Relaxed structures from a DFT study of the Si vacancy at the Si core of the Frank partial of vacancy type in SiC (P63mc)

They can include metastable forms and reference structures, such as a clean host or a free molecule. Learned potentials proposed many of the starting structures, and made any amorphous part.

The defect in the perfect supercell (C384Si383, charge +1, net moment 1 μB), relaxed in r2SCAN:
767
Lattice="15.992 -20.1532 0 15.992 20.1532 0 0 0 12.3107" pbc="T T T"
C 10.66 -13.227 0
C 15.992 -13.228 -0.001
C 21.324 -13.227 -0.001
Si 14.215 -12.595 -0.001
Si 19.546 -12.595 -0.001
C 8.884 -10.702 0
C 14.215 -10.701 0
C 19.546 -10.701 0
Si 10.661 -10.077 0
Si 15.992 -10.077 0
Si 21.323 -10.078 0
C 10.661 -8.189 0
C 15.992 -8.189 0
C 21.323 -8.189 0
Si 7.108 -7.559 0
Si 12.438 -7.558 0
Si 17.769 -7.558 0
Si 23.1 -7.559 0
C 7.109 -5.665 0
C 12.439 -5.664 0
C 17.769 -5.664 0
C 23.1 -5.664 0
Si 5.333 -5.042 -0.001
Si 10.662 -5.04 -0.001
Si 15.992 -5.04 -0.001
Si 21.323 -5.04 0
Si 26.654 -5.041 0
C 5.334 -3.153 0
C 10.663 -3.152 0
C 15.992 -3.151 0
C 21.323 -3.152 0
C 26.655 -3.151 0.001
Si 3.556 -2.525 0
Si 8.886 -2.52 0
Si 14.216 -2.52 -0.001
Si 19.546 -2.52 0
Si 24.877 -2.52 0
C 30.016 -0.682 0.008
C 3.566 -0.628 -0.001
C 8.888 -0.626 0
C 14.216 -0.626 0
C 19.546 -0.626 0
C 24.876 -0.625 0.001
Si 5.341 -0.001 0
Si 10.664 -0.002 0
Si 15.992 -0.002 0.001
Si 21.322 -0.001 0.001
Si 26.654 0 0.002
C 5.335 1.888 -0.001
C 10.663 1.887 0
C 15.992 1.886 0
C 21.322 1.887 0
C 26.653 1.888 0
Si 7.112 2.519 0
Si 12.44 2.518 0
Si 17.769 2.518 0
Si 23.098 2.519 0.001
Si 28.428 2.521 0
C 7.109 4.414 -0.001
C 12.439 4.412 0
C 17.769 4.412 0
C 23.099 4.413 0
Si 10.662 5.037 -0.001
Si 15.992 5.036 -0.001
Si 21.322 5.037 0
Si 26.651 5.038 -0.001
C 10.662 6.925 0
C 15.992 6.924 0
C 21.322 6.925 0
Si 8.885 7.557 -0.001
Si 14.215 7.555 0
Si 19.545 7.555 0
Si 24.875 7.557 0
C 14.215 9.45 0
C 19.546 9.45 0
C 8.884 9.451 0
Si 10.662 10.074 0.001
Si 15.992 10.072 0.001
Si 21.323 10.073 0.001
C 10.661 11.962 0
C 15.992 11.96 0
C 21.324 11.961 0
Si 12.438 12.592 0.001
Si 17.769 12.591 0.001
C 12.438 14.486 0.001
C 17.768 14.487 0
Si 15.992 15.11 -0.001
C 15.993 17.016 0.001
Si 14.21 17.623 0.004
C 15.098 -15.731 1.543
Si 13.322 -15.112 1.539
Si 18.66 -15.113 1.538
C 13.325 -13.225 1.538
C 18.658 -13.226 1.538
Si 11.548 -12.594 1.538
Si 16.88 -12.596 1.537
C 11.549 -10.701 1.539
C 16.881 -10.701 1.538
C 22.211 -10.702 1.539
Si 7.996 -10.078 1.539
Si 13.327 -10.077 1.539
Si 18.658 -10.077 1.539
C 7.996 -8.19 1.539
C 13.327 -8.189 1.538
C 18.657 -8.189 1.538
C 23.988 -8.19 1.539
Si 9.773 -7.558 1.539
Si 15.104 -7.558 1.539
Si 20.434 -7.558 1.539
Si 25.765 -7.559 1.539
C 9.774 -5.664 1.539
C 15.104 -5.664 1.538
C 20.434 -5.664 1.539
C 25.765 -5.664 1.539
Si 7.997 -5.04 1.538
Si 13.327 -5.04 1.538
Si 18.657 -5.04 1.538
Si 23.988 -5.04 1.539
C 2.672 -3.165 1.537
C 7.998 -3.152 1.539
C 13.327 -3.151 1.539
C 18.657 -3.152 1.539
C 23.988 -3.151 1.539
C 29.317 -3.163 1.546
Si 6.221 -2.521 1.539
Si 11.551 -2.52 1.538
Si 16.881 -2.52 1.538
Si 22.211 -2.52 1.539
Si 27.542 -2.522 1.541
C 6.225 -0.626 1.539
C 11.551 -0.626 1.539
C 16.881 -0.626 1.539
C 22.21 -0.626 1.539
C 27.531 -0.626 1.548
Si 2.681 0.009 1.527
Si 8.001 -0.001 1.539
Si 13.328 -0.002 1.539
Si 18.657 -0.002 1.539
Si 23.987 -0.001 1.54
C 2.67 1.889 1.536
C 7.998 1.887 1.538
C 13.327 1.887 1.539
C 18.657 1.887 1.539
C 23.987 1.887 1.539
C 29.311 1.893 1.544
Si 4.448 2.521 1.538
Si 9.775 2.519 1.539
Si 15.104 2.518 1.539
Si 20.433 2.518 1.539
Si 25.763 2.519 1.54
C 4.445 4.414 1.538
C 9.774 4.413 1.538
C 15.104 4.412 1.539
C 20.434 4.412 1.539
C 25.764 4.414 1.539
Si 7.997 5.037 1.538
Si 13.327 5.036 1.538
Si 18.657 5.036 1.538
Si 23.987 5.037 1.538
C 7.997 6.925 1.538
C 13.327 6.924 1.539
C 18.657 6.924 1.539
C 23.987 6.926 1.539
Si 6.22 7.557 1.538
Si 11.55 7.556 1.538
Si 16.88 7.555 1.539
Si 22.21 7.556 1.539
C 16.881 9.449 1.539
C 11.55 9.45 1.539
C 22.211 9.45 1.539
Si 7.996 10.075 1.539
Si 13.327 10.073 1.54
Si 18.658 10.073 1.539
C 13.327 11.962 1.539
C 18.658 11.962 1.539
Si 15.104 12.591 1.539
Si 20.436 12.591 1.539
C 15.104 14.487 1.538
C 20.437 14.485 1.538
Si 13.325 15.106 1.541
Si 18.661 15.105 1.538
Si 16.884 17.617 1.545
Si 15.091 -17.637 1.551
Si 29.315 0.014 1.563
C 0.981 -0.696 1.698
C 15.988 -18.263 3.079
Si 17.768 -17.635 3.075
C 17.768 -15.74 3.076
Si 15.991 -15.113 3.078
C 10.66 -13.226 3.078
C 15.992 -13.225 3.077
C 21.323 -13.227 3.077
Si 14.215 -12.595 3.077
Si 19.547 -12.595 3.077
C 8.884 -10.702 3.078
C 14.215 -10.701 3.077
C 19.546 -10.701 3.077
Si 10.661 -10.077 3.078
Si 15.992 -10.077 3.077
Si 21.323 -10.078 3.078
C 10.661 -8.189 3.078
C 15.992 -8.189 3.077
C 21.323 -8.189 3.078
Si 7.108 -7.559 3.078
Si 12.438 -7.558 3.078
Si 17.769 -7.558 3.078
Si 23.1 -7.559 3.078
C 7.109 -5.665 3.078
C 12.439 -5.664 3.077
C 17.769 -5.664 3.077
C 23.099 -5.664 3.078
Si 5.332 -5.041 3.077
Si 10.662 -5.04 3.077
Si 15.992 -5.04 3.077
Si 21.323 -5.04 3.077
Si 26.653 -5.041 3.078
C 5.332 -3.153 3.078
C 10.662 -3.152 3.078
C 15.992 -3.151 3.078
C 21.323 -3.152 3.078
C 26.652 -3.153 3.079
Si 3.554 -2.523 3.075
Si 8.886 -2.52 3.077
Si 14.216 -2.52 3.077
Si 19.546 -2.52 3.077
Si 24.875 -2.521 3.078
C 3.564 -0.627 3.079
C 8.887 -0.626 3.078
C 14.216 -0.626 3.078
C 19.546 -0.626 3.078
C 24.872 -0.626 3.08
C 30.2 -0.628 3.087
Si 5.339 0 3.078
Si 10.664 -0.002 3.078
Si 15.992 -0.002 3.078
Si 21.322 -0.001 3.078
Si 26.646 0.001 3.086
Si 31.965 0.009 3.082
C 5.334 1.887 3.077
C 10.663 1.887 3.078
C 15.992 1.886 3.078
C 21.322 1.887 3.078
C 26.649 1.889 3.08
Si 7.111 2.519 3.078
Si 12.44 2.518 3.078
Si 17.769 2.518 3.078
Si 23.098 2.519 3.078
Si 28.424 2.524 3.083
C 7.109 4.413 3.077
C 12.439 4.412 3.077
C 17.769 4.412 3.078
C 23.099 4.413 3.078
C 28.427 4.416 3.079
Si 5.332 5.038 3.077
Si 10.662 5.037 3.077
Si 15.992 5.036 3.077
Si 21.322 5.037 3.077
Si 26.65 5.039 3.078
C 10.662 6.925 3.078
C 15.992 6.924 3.078
C 21.322 6.925 3.078
Si 8.885 7.556 3.077
Si 14.215 7.555 3.077
Si 19.545 7.556 3.077
Si 24.875 7.558 3.077
C 14.215 9.45 3.078
C 8.884 9.451 3.078
C 19.546 9.45 3.078
Si 10.662 10.074 3.078
Si 15.992 10.073 3.078
Si 21.323 10.074 3.078
C 10.661 11.962 3.078
C 15.992 11.962 3.078
C 21.323 11.962 3.078
Si 12.438 12.591 3.079
Si 17.77 12.592 3.079
C 12.437 14.485 3.08
C 17.769 14.486 3.078
Si 15.99 15.105 3.08
C 15.987 16.988 3.083
Si 14.214 17.628 3.079
Si 15.1 -17.631 4.618
C 15.102 -15.738 4.616
Si 13.324 -15.113 4.616
Si 18.658 -15.116 4.615
C 13.326 -13.226 4.616
C 18.658 -13.228 4.615
Si 11.549 -12.595 4.616
Si 16.881 -12.594 4.615
C 11.55 -10.701 4.616
C 16.881 -10.701 4.616
C 22.211 -10.702 4.616
Si 7.996 -10.078 4.617
Si 13.327 -10.077 4.617
Si 18.658 -10.077 4.617
C 7.996 -8.19 4.617
C 13.327 -8.189 4.616
C 18.657 -8.189 4.616
C 23.988 -8.19 4.617
Si 9.773 -7.558 4.617
Si 15.104 -7.558 4.616
Si 20.434 -7.558 4.617
Si 25.765 -7.559 4.617
C 9.773 -5.664 4.616
C 15.104 -5.664 4.616
C 20.434 -5.664 4.616
C 25.764 -5.665 4.617
Si 7.997 -5.04 4.616
Si 13.327 -5.04 4.616
Si 18.657 -5.04 4.616
Si 23.987 -5.04 4.616
C 2.665 -3.152 4.616
C 7.997 -3.152 4.617
C 13.327 -3.151 4.616
C 18.657 -3.151 4.617
C 23.987 -3.152 4.617
C 29.317 -3.153 4.619
Si 6.22 -2.521 4.616
Si 11.551 -2.52 4.616
Si 16.881 -2.52 4.616
Si 22.21 -2.52 4.616
Si 27.54 -2.521 4.618
C 0.885 -0.627 4.623
C 6.222 -0.626 4.617
C 11.551 -0.626 4.616
C 16.881 -0.626 4.617
C 22.209 -0.626 4.617
C 27.537 -0.626 4.62
Si 2.665 -0.002 4.614
Si 8 -0.001 4.617
Si 13.328 -0.002 4.617
Si 18.657 -0.002 4.617
Si 23.985 -0.001 4.619
Si 29.312 0 4.623
C 2.664 1.886 4.613
C 7.998 1.887 4.616
C 13.328 1.887 4.616
C 18.657 1.887 4.616
C 23.985 1.887 4.617
C 29.315 1.889 4.618
Si 4.443 2.518 4.615
Si 9.775 2.518 4.617
Si 15.104 2.518 4.617
Si 20.433 2.518 4.617
Si 25.761 2.521 4.618
C 4.442 4.412 4.615
C 9.774 4.412 4.616
C 15.104 4.412 4.616
C 20.434 4.412 4.616
C 25.762 4.414 4.617
Si 7.997 5.037 4.616
Si 13.327 5.036 4.616
Si 18.657 5.036 4.616
Si 23.986 5.038 4.616
C 7.997 6.925 4.616
C 13.327 6.924 4.617
C 18.657 6.925 4.617
C 23.987 6.926 4.617
Si 6.22 7.557 4.616
Si 11.55 7.556 4.616
Si 16.88 7.555 4.616
Si 22.21 7.557 4.616
C 11.55 9.45 4.617
C 16.881 9.45 4.617
C 22.211 9.451 4.617
Si 7.996 10.075 4.617
Si 13.327 10.073 4.617
Si 18.658 10.074 4.617
C 13.326 11.961 4.617
C 18.658 11.962 4.617
Si 15.103 12.591 4.618
Si 20.435 12.594 4.617
C 15.102 14.484 4.619
C 20.434 14.489 4.616
Si 13.325 15.111 4.618
Si 18.657 15.112 4.616
Si 16.878 17.63 4.615
C 15.989 -18.264 6.153
Si 17.768 -17.634 6.154
C 17.768 -15.74 6.154
Si 15.992 -15.113 6.153
C 10.66 -13.226 6.155
C 15.992 -13.226 6.154
C 21.323 -13.228 6.155
Si 14.215 -12.594 6.154
Si 19.546 -12.596 6.154
C 8.884 -10.702 6.155
C 14.215 -10.701 6.155
C 19.546 -10.702 6.155
Si 10.661 -10.077 6.156
Si 15.992 -10.076 6.155
Si 21.323 -10.078 6.155
C 10.661 -8.189 6.155
C 15.992 -8.189 6.155
C 21.323 -8.189 6.155
Si 7.108 -7.558 6.156
Si 12.438 -7.558 6.155
Si 17.769 -7.558 6.155
Si 23.099 -7.559 6.156
C 7.108 -5.664 6.155
C 12.439 -5.664 6.155
C 17.769 -5.664 6.155
C 23.099 -5.664 6.156
Si 5.331 -5.04 6.155
Si 10.662 -5.04 6.155
Si 15.992 -5.04 6.155
Si 21.322 -5.04 6.155
Si 26.652 -5.041 6.156
C 5.331 -3.151 6.155
C 10.662 -3.151 6.155
C 15.992 -3.151 6.155
C 21.322 -3.152 6.156
C 26.652 -3.152 6.157
Si 3.553 -2.52 6.155
Si 8.886 -2.52 6.155
Si 14.216 -2.52 6.155
Si 19.545 -2.52 6.155
Si 24.875 -2.52 6.156
C 3.554 -0.625 6.155
C 8.887 -0.626 6.155
C 14.216 -0.626 6.155
C 19.545 -0.626 6.155
C 24.874 -0.626 6.156
C 30.203 -0.626 6.157
Si 5.332 -0.001 6.155
Si 10.664 -0.001 6.156
Si 15.993 -0.002 6.156
Si 21.321 -0.001 6.156
Si 26.649 0 6.157
Si 31.977 0.002 6.156
C 5.331 1.887 6.154
C 10.663 1.887 6.155
C 15.992 1.886 6.155
C 21.321 1.887 6.155
C 26.65 1.888 6.155
Si 7.109 2.519 6.155
Si 12.44 2.518 6.155
Si 17.769 2.518 6.156
Si 23.097 2.519 6.156
Si 28.426 2.521 6.155
C 7.108 4.413 6.155
C 12.439 4.412 6.155
C 17.769 4.412 6.155
C 23.098 4.413 6.155
C 28.428 4.415 6.154
Si 5.331 5.037 6.154
Si 10.662 5.037 6.154
Si 15.992 5.036 6.155
Si 21.321 5.037 6.155
Si 26.651 5.039 6.154
C 10.662 6.925 6.155
C 15.992 6.924 6.155
C 21.322 6.925 6.155
Si 8.885 7.557 6.155
Si 14.215 7.555 6.155
Si 19.545 7.556 6.155
Si 24.875 7.558 6.155
C 14.215 9.449 6.156
C 8.885 9.451 6.155
C 19.546 9.45 6.156
Si 10.662 10.074 6.156
Si 15.992 10.073 6.156
Si 21.323 10.075 6.156
C 10.661 11.963 6.156
C 15.992 11.961 6.156
C 21.323 11.963 6.155
Si 12.438 12.593 6.156
Si 17.769 12.593 6.156
C 12.437 14.488 6.156
C 17.769 14.488 6.155
Si 15.991 15.111 6.156
C 15.991 17 6.157
Si 14.214 17.631 6.156
Si 15.1 -17.628 7.688
C 15.102 -15.736 7.69
Si 13.324 -15.112 7.692
Si 18.658 -15.115 7.692
C 13.326 -13.225 7.693
C 18.658 -13.227 7.693
Si 11.549 -12.594 7.693
Si 16.881 -12.594 7.692
C 11.55 -10.701 7.694
C 16.881 -10.7 7.693
C 22.211 -10.702 7.694
Si 7.996 -10.078 7.694
Si 13.327 -10.077 7.694
Si 18.658 -10.077 7.694
C 7.996 -8.19 7.694
C 13.327 -8.189 7.694
C 18.658 -8.189 7.694
C 23.988 -8.19 7.694
Si 9.773 -7.558 7.694
Si 15.104 -7.558 7.694
Si 20.434 -7.558 7.694
Si 25.765 -7.559 7.695
C 9.773 -5.664 7.694
C 15.104 -5.663 7.694
C 20.434 -5.664 7.694
C 25.764 -5.665 7.695
Si 7.996 -5.04 7.693
Si 13.327 -5.04 7.693
Si 18.657 -5.04 7.694
Si 23.987 -5.04 7.694
C 2.665 -3.151 7.695
C 7.997 -3.152 7.694
C 13.327 -3.151 7.694
C 18.657 -3.151 7.694
C 23.987 -3.152 7.695
C 29.318 -3.152 7.696
Si 6.22 -2.521 7.693
Si 11.551 -2.52 7.693
Si 16.881 -2.52 7.694
Si 22.21 -2.52 7.694
Si 27.54 -2.521 7.695
C 0.887 -0.625 7.689
C 6.223 -0.626 7.692
C 11.551 -0.626 7.694
C 16.881 -0.626 7.694
C 22.209 -0.626 7.695
C 27.539 -0.625 7.694
Si 2.666 -0.001 7.696
Si 8 -0.001 7.694
Si 13.328 -0.002 7.695
Si 18.657 -0.002 7.695
Si 23.985 -0.001 7.695
Si 29.313 0.001 7.692
C 2.665 1.887 7.693
C 7.998 1.887 7.693
C 13.328 1.887 7.694
C 18.657 1.886 7.694
C 23.985 1.887 7.694
C 29.315 1.89 7.692
Si 4.444 2.519 7.693
Si 9.775 2.519 7.694
Si 15.104 2.518 7.694
Si 20.433 2.518 7.695
Si 25.761 2.521 7.694
C 4.443 4.413 7.693
C 9.774 4.413 7.693
C 15.104 4.412 7.694
C 20.434 4.412 7.694
C 25.762 4.414 7.693
Si 7.997 5.037 7.693
Si 13.327 5.036 7.693
Si 18.657 5.036 7.694
Si 23.986 5.038 7.693
C 7.997 6.925 7.694
C 13.327 6.924 7.694
C 18.657 6.925 7.694
C 23.987 6.926 7.694
Si 6.22 7.557 7.693
Si 11.55 7.556 7.694
Si 16.88 7.555 7.694
Si 22.21 7.557 7.694
C 11.55 9.45 7.694
C 16.881 9.45 7.695
C 22.211 9.451 7.694
Si 7.996 10.075 7.694
Si 13.327 10.073 7.695
Si 18.658 10.074 7.695
C 13.326 11.961 7.694
C 18.658 11.962 7.694
Si 15.103 12.592 7.694
Si 20.434 12.594 7.695
C 15.102 14.485 7.694
C 20.434 14.489 7.694
Si 13.326 15.111 7.694
Si 18.657 15.112 7.694
Si 16.879 17.631 7.696
Si 15.975 -20.136 9.23
C 15.988 -18.258 9.225
Si 17.769 -17.632 9.232
C 17.768 -15.738 9.232
Si 15.991 -15.11 9.227
C 10.66 -13.226 9.232
C 15.992 -13.224 9.231
C 21.324 -13.227 9.232
Si 14.214 -12.594 9.232
Si 19.547 -12.595 9.231
C 8.884 -10.701 9.233
C 14.215 -10.7 9.232
C 19.546 -10.701 9.232
Si 10.661 -10.077 9.233
Si 15.992 -10.077 9.233
Si 21.323 -10.077 9.233
C 10.661 -8.189 9.233
C 15.992 -8.189 9.233
C 21.323 -8.189 9.233
Si 7.108 -7.559 9.233
Si 12.438 -7.558 9.233
Si 17.769 -7.558 9.233
Si 23.1 -7.559 9.233
C 7.108 -5.664 9.233
C 12.439 -5.664 9.233
C 17.769 -5.664 9.233
C 23.099 -5.664 9.233
Si 5.332 -5.041 9.232
Si 10.662 -5.04 9.232
Si 15.992 -5.04 9.232
Si 21.323 -5.04 9.233
Si 26.653 -5.041 9.233
C 5.333 -3.153 9.233
C 10.662 -3.151 9.233
C 15.992 -3.151 9.233
C 21.323 -3.152 9.233
C 26.653 -3.152 9.234
Si 3.555 -2.522 9.234
Si 8.886 -2.52 9.232
Si 14.216 -2.52 9.232
Si 19.546 -2.52 9.233
Si 24.876 -2.521 9.233
C 3.567 -0.626 9.228
C 8.887 -0.626 9.232
C 14.216 -0.626 9.233
C 19.545 -0.626 9.233
C 24.873 -0.626 9.233
C 30.204 -0.626 9.23
Si 5.342 0.001 9.232
Si 10.664 -0.002 9.233
Si 15.992 -0.002 9.233
Si 21.322 -0.001 9.234
Si 26.648 0.001 9.229
C 5.335 1.888 9.231
C 10.663 1.887 9.232
C 15.992 1.886 9.233
C 21.322 1.887 9.233
C 26.649 1.889 9.231
Si 7.112 2.52 9.232
Si 12.44 2.518 9.233
Si 17.769 2.518 9.233
Si 23.098 2.519 9.234
Si 28.423 2.524 9.228
C 7.109 4.414 9.232
C 12.439 4.412 9.233
C 17.769 4.412 9.233
C 23.099 4.413 9.233
C 28.426 4.417 9.23
Si 5.333 5.039 9.231
Si 10.662 5.037 9.232
Si 15.992 5.036 9.232
Si 21.322 5.037 9.233
Si 26.65 5.04 9.231
C 10.662 6.925 9.233
C 15.992 6.924 9.233
C 21.322 6.925 9.233
Si 8.885 7.557 9.232
Si 14.215 7.555 9.233
Si 19.545 7.556 9.233
Si 24.875 7.558 9.232
C 14.215 9.45 9.233
C 8.885 9.451 9.233
C 19.546 9.45 9.233
Si 10.662 10.074 9.233
Si 15.992 10.073 9.234
Si 21.323 10.074 9.233
C 10.661 11.962 9.233
C 15.992 11.962 9.233
C 21.323 11.962 9.232
Si 12.438 12.592 9.233
Si 17.769 12.592 9.233
C 12.437 14.486 9.232
C 17.769 14.486 9.233
Si 15.991 15.107 9.231
C 15.989 16.993 9.232
Si 14.215 17.63 9.235
C 0.99 -0.682 10.611
Si 15.091 -17.628 10.751
C 15.097 -15.725 10.761
Si 13.321 -15.11 10.768
Si 18.661 -15.113 10.768
C 13.324 -13.224 10.771
C 18.658 -13.225 10.77
Si 11.548 -12.594 10.771
Si 16.88 -12.595 10.771
C 11.549 -10.7 10.772
C 16.881 -10.701 10.771
C 22.211 -10.702 10.771
Si 7.996 -10.078 10.772
Si 13.327 -10.077 10.772
Si 18.658 -10.077 10.772
C 7.996 -8.19 10.772
C 13.327 -8.189 10.771
C 18.657 -8.189 10.771
C 23.988 -8.19 10.772
Si 9.773 -7.558 10.772
Si 15.104 -7.558 10.772
Si 20.434 -7.558 10.772
Si 25.765 -7.559 10.773
C 9.774 -5.664 10.771
C 15.104 -5.664 10.771
C 20.434 -5.664 10.772
C 25.765 -5.664 10.772
Si 7.997 -5.04 10.771
Si 13.327 -5.04 10.771
Si 18.657 -5.04 10.771
Si 23.988 -5.04 10.772
C 2.672 -3.163 10.774
C 7.998 -3.152 10.772
C 13.327 -3.151 10.772
C 18.657 -3.152 10.772
C 23.988 -3.151 10.773
C 29.318 -3.16 10.77
Si 6.222 -2.521 10.771
Si 11.551 -2.52 10.771
Si 16.881 -2.52 10.771
Si 22.211 -2.52 10.772
Si 27.543 -2.521 10.772
C 6.225 -0.626 10.771
C 11.551 -0.626 10.772
C 16.881 -0.626 10.772
C 22.211 -0.626 10.772
C 27.535 -0.625 10.768
Si 2.689 0.014 10.781
Si 8.001 -0.001 10.772
Si 13.328 -0.002 10.772
Si 18.657 -0.002 10.773
Si 23.987 -0.001 10.773
Si 29.32 0.017 10.757
C 2.674 1.893 10.768
C 7.999 1.887 10.771
C 13.327 1.887 10.772
C 18.657 1.887 10.772
C 23.987 1.887 10.772
C 29.312 1.895 10.765
Si 4.451 2.523 10.77
Si 9.776 2.519 10.772
Si 15.104 2.518 10.772
Si 20.433 2.518 10.773
Si 25.763 2.519 10.772
C 4.446 4.415 10.77
C 9.774 4.413 10.771
C 15.104 4.412 10.772
C 20.434 4.412 10.772
C 25.764 4.414 10.771
Si 7.998 5.038 10.771
Si 13.327 5.036 10.771
Si 18.657 5.036 10.771
Si 23.986 5.037 10.771
C 7.997 6.926 10.771
C 13.327 6.924 10.772
C 18.657 6.924 10.772
C 23.987 6.926 10.772
Si 6.22 7.557 10.771
Si 11.55 7.556 10.771
Si 16.88 7.555 10.771
Si 22.21 7.556 10.771
C 16.881 9.45 10.772
C 11.55 9.45 10.772
C 22.211 9.45 10.772
Si 7.996 10.075 10.772
Si 13.327 10.073 10.772
Si 18.658 10.073 10.773
C 13.327 11.962 10.772
C 18.658 11.962 10.772
Si 15.104 12.591 10.773
Si 20.436 12.592 10.772
C 15.104 14.487 10.773
C 20.437 14.485 10.772
Si 13.325 15.107 10.77
Si 18.66 15.106 10.771
Si 16.886 17.623 10.77
C 15.986 -18.069 12.3
Si 17.787 -17.637 12.307
C 17.776 -15.731 12.308
Si 15.991 -15.12 12.307
C 28.429 4.415 12.309
Si 5.333 5.039 12.309
